Relaxed structures: Rb2NaCoH6

Shear strain was applied to Rb2NaCoH6 between [0001] and [1-100]. The strain is the decrease of the right angle between them, in hundredths of a radian. Indices refer to the conventional cell of the ordered crystal (P-3m1). Only the atoms relaxed in the strained cells.

Rb2NaCoH6 (P-3m1), relaxed in HSE06 (VASP):
{"group": "P-3m1", "cell": {"a": 5.957, "c": 5.461}, "sites": [["Co", "1b", 0, 0, 0.5], ["H", "6i", 0.1252, 0.2504, 0.337], ["Na", "1a", 0, 0, 0], ["Rb", "2d", "1/3", "2/3", 0.6733]]}

Rb2NaCoH6 (P-3m1), relaxed in rMS-RPBEl (VASP):
{"group": "P-3m1", "cell": {"a": 6.14, "c": 5.579}, "sites": [["Co", "1b", 0, 0, 0.5], ["H", "6i", 0.1221, 0.2442, 0.3387], ["Na", "1a", 0, 0, 0], ["Rb", "2d", "1/3", "2/3", 0.6663]]}

Rb2NaCoH6 (P-3m1), +1.2% shear strain between [0001] and [1-100], relaxed in HSE06 (VASP):
{"group": "C2/m", "cell": {"a": 10.317, "b": 5.956, "c": 5.462, "beta": 90.69}, "sites": [["Co", "2c", 0, 0, 0.5], ["H", "4i", 0.1256, 0, 0.6649], ["H", "8j", 0.0621, 0.1878, 0.3379], ["Na", "2a", 0, 0, 0], ["Rb", "4i", 0.1675, 0.5, 0.6728]]}

Rb2NaCoH6 (P-3m1), +1.2% shear strain between [0001] and [1-100], relaxed in PBEsol (VASP):
{"group": "C2/m", "cell": {"a": 10.19, "b": 5.883, "c": 5.452, "beta": 90.69}, "sites": [["Co", "2c", 0, 0, 0.5], ["H", "4i", 0.1271, 0, 0.6611], ["H", "8j", 0.0628, 0.1899, 0.3415], ["Na", "2a", 0, 0, 0], ["Rb", "4i", 0.1675, 0.5, 0.6754]]}

Rb2NaCoH6 (P-3m1), +1.2% shear strain between [0001] and [1-100], relaxed in r2SCAN (VASP):
{"group": "C2/m", "cell": {"a": 10.267, "b": 5.927, "c": 5.417, "beta": 90.69}, "sites": [["Co", "2c", 0, 0, 0.5], ["H", "4i", 0.1262, 0, 0.665], ["H", "8j", 0.0625, 0.1887, 0.3379], ["Na", "2a", 0, 0, 0], ["Rb", "4i", 0.1675, 0.5, 0.6821]]}

Rb2NaCoH6 (P-3m1), +2.4% shear strain between [0001] and [1-100], relaxed in HSE06 (VASP):
{"group": "C2/m", "cell": {"a": 10.317, "b": 5.956, "c": 5.462, "beta": 91.38}, "sites": [["Co", "2c", 0, 0, 0.5], ["H", "4i", 0.126, 0, 0.6668], ["H", "8j", 0.0617, 0.1878, 0.3388], ["Na", "2a", 0, 0, 0], ["Rb", "4i", 0.1683, 0.5, 0.6729]]}

Rb2NaCoH6 (P-3m1), +2.4% shear strain between [0001] and [1-100], relaxed in PBEsol (VASP):
{"group": "C2/m", "cell": {"a": 10.191, "b": 5.883, "c": 5.452, "beta": 91.38}, "sites": [["Co", "2c", 0, 0, 0.5], ["H", "4i", 0.1275, 0, 0.6629], ["H", "8j", 0.0623, 0.1899, 0.3424], ["Na", "2a", 0, 0, 0], ["Rb", "4i", 0.1683, 0.5, 0.6755]]}

Rb2NaCoH6 (P-3m1), +2.4% shear strain between [0001] and [1-100], relaxed in r2SCAN (VASP):
{"group": "C2/m", "cell": {"a": 10.267, "b": 5.927, "c": 5.417, "beta": 91.38}, "sites": [["Co", "2c", 0, 0, 0.5], ["H", "4i", 0.1267, 0, 0.667], ["H", "8j", 0.062, 0.1887, 0.3388], ["Na", "2a", 0, 0, 0], ["Rb", "4i", 0.1683, 0.5, 0.6821]]}

Rb2NaCoH6 (P-3m1), +3.6% shear strain between [0001] and [1-100], relaxed in HSE06 (VASP):
{"group": "C2/m", "cell": {"a": 10.318, "b": 5.956, "c": 5.462, "beta": 92.06}, "sites": [["Co", "2c", 0, 0, 0.5], ["H", "4i", 0.1265, 0, 0.6687], ["H", "8j", 0.0612, 0.1878, 0.3397], ["Na", "2a", 0, 0, 0], ["Rb", "4i", 0.169, 0.5, 0.673]]}

Rb2NaCoH6 (P-3m1), +3.6% shear strain between [0001] and [1-100], relaxed in PBEsol (VASP):
{"group": "C2/m", "cell": {"a": 10.192, "b": 5.883, "c": 5.453, "beta": 92.06}, "sites": [["Co", "2c", 0, 0, 0.5], ["H", "4i", 0.128, 0, 0.6647], ["H", "8j", 0.0619, 0.19, 0.3432], ["Na", "2a", 0, 0, 0], ["Rb", "4i", 0.1691, 0.5, 0.6755]]}

Rb2NaCoH6 (P-3m1), +3.6% shear strain between [0001] and [1-100], relaxed in r2SCAN (VASP):
{"group": "C2/m", "cell": {"a": 10.268, "b": 5.927, "c": 5.418, "beta": 92.06}, "sites": [["Co", "2c", 0, 0, 0.5], ["H", "4i", 0.1271, 0, 0.6689], ["H", "8j", 0.0616, 0.1887, 0.3397], ["Na", "2a", 0, 0, 0], ["Rb", "4i", 0.1691, 0.5, 0.6822]]}

Rb2NaCoH6 (P-3m1), +3.6% shear strain between [0001] and [1-100], relaxed in rMS-RPBEl (VASP):
{"group": "C2/m", "cell": {"a": 10.639, "b": 6.141, "c": 5.58, "beta": 92.06}, "sites": [["Co", "2c", 0, 0, 0.5], ["H", "4i", 0.1234, 0, 0.6668], ["H", "8j", 0.0598, 0.1832, 0.3415], ["Na", "2a", 0, 0, 0], ["Rb", "4i", 0.169, 0.5, 0.6663]]}
